Triclinic MgCdAg2Sc2Te6 from first principles

This crystal was built from MgAgGaTe3 (Cm; itself a constructed crystal) by replacing Ga by Sc, then replacing 50% of the Mg by Cd in an ordered pattern.

Method
We optimised the atoms and lattice with plane-wave PBEsol in our DFT code. We then ran the hybrid HSE06 (VASP) on the result. For comparison we relaxed it with the machine-learned potential PET-OMat-S.

Computing times, on virtual CPUs of a shared AMD EPYC server
Method | k-points | One run
PBEsol (our DFT code) | 4×4×4 | 2.5 min on 1 CPU
r2SCAN (our DFT code) | 4×4×4 | 1.9 min on 2 CPUs
MS0 (VASP) | 4×4×4 | not given
HSE06 (VASP) | 2×2×2 | not given
PET-OMat-S | n/a | under 1 s on 1 CPU
One run is the wall time to compute the 12-atom cell from scratch, at fixed geometry with those k-points, plus any analysis of its bands, orbitals and charges, which differs between methods.

Spin-orbit coupling is left out of the properties listed below, though the crystal holds Te.

Structure
The crystal is triclinic (P1). Its primitive cell in POSCAR format:
MgCdAg2Sc2Te6
1.0
-4.7204 2.2955 -5.7753
-7.4794 -2.2967 0.0095
-2.7585 4.5928 5.7855
Cd Mg Sc Ag Te
1 1 2 2 6
Direct
0.8302 0.8367 0.5026
0.33 0.3373 0.0039
0.6558 0.6677 0.0064
0.1555 0.1668 0.505
0.9985 0.9943 0.9993
0.4953 0.4942 0.4987
0.0314 0.2917 0.1292
0.5294 0.7896 0.6308
0.3671 0.6292 0.1317
0.8658 0.1314 0.6327
0.7016 0.9605 0.1257
0.2033 0.4557 0.6297

Stability
At 0 K, PBEsol finds a vibration that is very soft or unstable, though r2SCAN in our DFT code finds no imaginary vibration at the zone centre.

Properties
Band gap (eV): PBEsol gives 1.27, HSE06 gives 2.12
Formation energy (eV/atom): PBEsol gives −0.580, PET-OMat-S gives −0.663
Volume per atom (Å³): PBEsol gives 33.10, PET-OMat-S gives 34.94
Bulk modulus (GPa): PBEsol gives 42, PET-OMat-S gives 36

In PBEsol the gap is direct in this ordered cell; the conduction edge is mainly Sc d. The hybrid DD-RSH-CAM in the program VASP has no result, as it needs a permittivity, and no sound one was reached.